Relaxed surfaces of EuCu2Te2 (P-3m1)

Miller indices refer to the conventional cell with roughly a = 4.4 Å, c = 7.2 Å. A slab's termination, or an adsorbate's site, needn't be the most stable one. Unless it was free, the lattice is the bulk crystal's, which may come from another functional.

A (0001) slab (4 Cu, 2 Eu and 4 Te atoms, net moment 14 μB), relaxed in r2SCAN+rVV10:
10
Lattice="4.3914 0 0 -2.1957 3.8031 0 0 0 27.893" pbc="T T F"
Te 0 2.535 8.173
Cu 2.196 1.268 8.332
Eu 0 0 10.308
Te 2.196 1.268 12.286
Cu 0 2.535 12.905
Cu 2.196 1.268 14.988
Te 0 2.535 15.607
Eu 0 0 17.585
Cu 0 2.535 19.561
Te 2.196 1.268 19.72

A (10-11) slab (8 Cu, 4 Eu and 8 Te atoms, net moment 28 μB), relaxed in r2SCAN+rVV10:
20
Lattice="4.3914 0 0 2.1957 8.2022 0 0 0 27.6663" pbc="T T F"
Te 4.392 0.273 8.153
Eu 4.391 6.212 8.816
Cu 2.196 1.318 9.048
Te 2.196 3.892 8.992
Cu 4.392 2.535 9.798
Cu 4.391 0.08 10.754
Te 4.391 7.059 11.815
Eu 2.196 4.632 12.131
Te 4.392 2.231 12.413
Cu 2.196 1.127 13.338
Cu 4.391 6.461 14.329
Te 2.195 5.357 15.253
Eu 4.391 2.955 15.535
Te 2.196 0.529 15.851
Cu 2.196 7.507 16.912
Cu 2.195 5.052 17.869
Cu 4.391 6.27 18.618
Te 4.391 3.696 18.675
Eu 2.196 1.375 18.85
Te 2.196 7.314 19.514

A (20-23) slab (14 Cu, 7 Eu and 14 Te atoms, net moment 49 μB), relaxed in r2SCAN+rVV10 with the first 13 atoms held:
35
Lattice="4.3914 0 0 2.1957 18.4775 0 0 0 25.2335" pbc="T T F"
Te 4.391 11.445 10.899
Eu 2.196 13.781 11.121
Te 4.391 16.117 11.343
Cu 2.196 10.184 11.52
Cu 2.196 6.965 12.217
Te 4.391 1.032 12.395
Eu 2.196 3.368 12.617
Te 4.391 5.704 12.839
Cu 4.391 18.248 13.016
Cu 4.391 15.03 13.713
Te 2.196 9.097 13.89
Eu 4.391 11.433 14.112
Te 2.196 13.769 14.335
Te 2.196 13.706 7.82
Te 2.196 18.36 8.139
Eu 4.391 16.05 8.188
Cu 4.391 12.937 8.828
Cu 2.196 0.924 8.906
Te 2.196 3.411 9.368
Eu 4.391 5.67 9.719
Te 2.196 7.945 9.723
Cu 4.391 1.957 9.935
Cu 4.391 8.966 10.436
Cu 2.196 17.447 10.594
Cu 4.391 7.767 14.639
Cu 2.196 16.248 14.797
Cu 4.391 4.779 15.299
Eu 4.391 1.066 15.514
Te 4.391 17.268 15.511
Te 2.196 3.325 15.866
Cu 2.196 5.812 16.327
Cu 2.196 12.277 16.405
Eu 2.196 9.164 17.046
Te 4.391 6.854 17.094
Te 4.391 11.507 17.414

A (10-12) slab (8 Cu, 4 Eu and 8 Te atoms, net moment 28 μB), relaxed in r2SCAN+rVV10 with the first 10 atoms held:
20
Lattice="4.3914 0 0 0 10.5198 0 0 0 24.4454" pbc="T T F"
Te 0 10.51 10.357
Cu 2.196 9.173 10.793
Eu 2.196 2.27 10.909
Cu 2.196 5.888 11.025
Te 0 4.551 11.461
Te 2.196 7.76 12.984
Cu 0 6.423 13.42
Eu 0 10.041 13.536
Cu 0 3.138 13.652
Te 2.196 1.801 14.088
Te 2.196 2.671 7.633
Eu 0 4.938 8.327
Cu 0 1.763 8.52
Te 2.196 7.205 8.711
Cu 0 8.115 9.558
Cu 2.196 4.196 14.887
Te 0 5.106 15.735
Cu 2.196 0.028 15.926
Eu 2.196 7.373 16.118
Te 0 9.64 16.813
